Relaxed structures: R-3m Sr3P2O8(0001) on R-3m Ba3P2O8(0001)

1 cell of Sr3P2O8(0001) on 1 of Ba3P2O8(0001), with [2-1-10] along [1-210]; the film is strained by +4.0% and +4.0% in the plane and −1.9% along its normal. The learned potential PET-MAD placed the film on the substrate, for up to three pairs of terminations. DFT then relaxed up to 6 Å on each side of the interface, with the rest of the substrate held and the rest of the film rigid, and the same atoms of each slab alone.

The interface (9 Ba, 48 O, 12 P and 9 Sr atoms), relaxed in r2SCAN+rVV10:
78
Lattice="5.575 0 0 -2.7875 4.8281 0 0 0 51.84" pbc="T T F"
Ba -2.787 4.827 6.726
O 2.78 0.162 7.153
O 1.535 2.341 7.159
O 4.044 2.331 7.161
P 2.786 1.609 7.696
O 2.785 1.602 9.239
Ba 0.001 3.222 9.197
O -2.787 4.827 9.251
P 0 0 10.791
O 0 1.455 11.312
O -1.528 4.101 11.312
O 1.528 4.101 11.312
Ba 2.787 1.609 11.853
Ba 0 3.219 13.578
O 1.26 0.727 14.118
O 4.315 0.727 14.118
O 2.788 3.373 14.118
P 0 0 14.649
O 0 0 16.183
Ba 2.787 1.609 16.199
O 0 3.219 16.215
P 0 3.219 17.75
O -1.26 2.491 18.28
O 1.26 2.491 18.28
O 0 4.673 18.28
Ba 0 0 18.82
Ba 2.787 1.609 20.546
O -0.001 1.761 21.077
O -1.264 3.948 21.079
O 1.262 3.948 21.081
P -0.001 3.219 21.609
O -0.003 3.215 23.143
Ba 0 0.004 23.172
O 2.785 1.607 23.208
P 2.786 1.61 24.745
O 1.519 0.88 25.272
O 4.052 0.878 25.27
O 2.787 3.073 25.269
Ba -0.001 3.22 25.779
Sr -0.001 0.003 27.393
O 2.781 0.144 27.963
O 1.517 2.345 27.971
O 4.056 2.338 27.962
P 2.786 1.609 28.482
O -2.781 4.823 29.763
Sr -0.012 3.224 29.881
O 2.794 1.604 30.012
P 5.573 0 31.296
O 0.032 1.471 31.804
O -1.535 4.064 31.813
O 1.494 4.123 31.804
Sr 2.782 1.614 32.374
Sr -0.006 3.223 33.85
O 1.308 0.672 34.41
O 4.334 0.811 34.41
O 2.699 3.361 34.413
P 5.569 0.006 34.918
O -0.005 3.227 36.232
Sr 2.781 1.613 36.34
O 5.569 0.008 36.447
P -0.006 3.225 37.761
O 1.229 2.422 38.269
O -1.321 2.556 38.266
O 0.069 4.696 38.269
Sr 5.57 0.004 38.829
Sr 2.781 1.614 40.305
O -0.035 1.747 40.849
O 1.284 3.935 40.846
O -1.271 3.983 40.851
P -0.006 3.223 41.336
O 2.793 1.609 42.684
Sr 5.562 0.003 42.87
O -0.001 3.223 42.869
P 2.782 1.612 44.224
O 1.438 1.035 44.742
O 2.944 3.063 44.748
O 3.951 0.743 44.757
Sr -0.001 3.219 45.122

The strained slab of R-3m Sr3P2O8(0001) alone (24 O, 6 P and 9 Sr atoms), relaxed in r2SCAN+rVV10:
39
Lattice="5.575 0 0 -2.7875 4.8281 0 0 0 30.72" pbc="T T F"
Sr 5.567 0.002 6.575
O 2.603 0.167 6.941
O 4.121 2.187 6.941
O 1.613 2.492 6.947
P 2.78 1.614 7.47
O 5.571 0.004 8.827
Sr -0.011 3.225 8.837
O 2.784 1.611 9.008
P 5.568 0.005 10.361
O 0.024 1.48 10.846
O -1.534 4.068 10.849
O 1.487 4.124 10.846
Sr 2.781 1.615 11.395
Sr -0.007 3.225 12.871
O 1.307 0.674 13.431
O 4.333 0.813 13.431
O 2.698 3.363 13.435
P 5.567 0.008 13.939
O -0.006 3.228 15.253
Sr 2.779 1.615 15.361
O 5.568 0.01 15.468
P -0.008 3.227 16.782
O 1.228 2.424 17.289
O -1.322 2.558 17.287
O 0.068 4.698 17.29
Sr 5.568 0.006 17.85
Sr 2.78 1.616 19.326
O -0.036 1.749 19.87
O 1.283 3.937 19.867
O -1.272 3.985 19.872
P -0.007 3.224 20.357
O 2.792 1.61 21.705
Sr 5.561 0.005 21.891
O -0.003 3.225 21.89
P 2.78 1.614 23.245
O 3.949 0.745 23.778
O 1.436 1.037 23.763
O 2.942 3.065 23.769
Sr -0.003 3.221 24.143
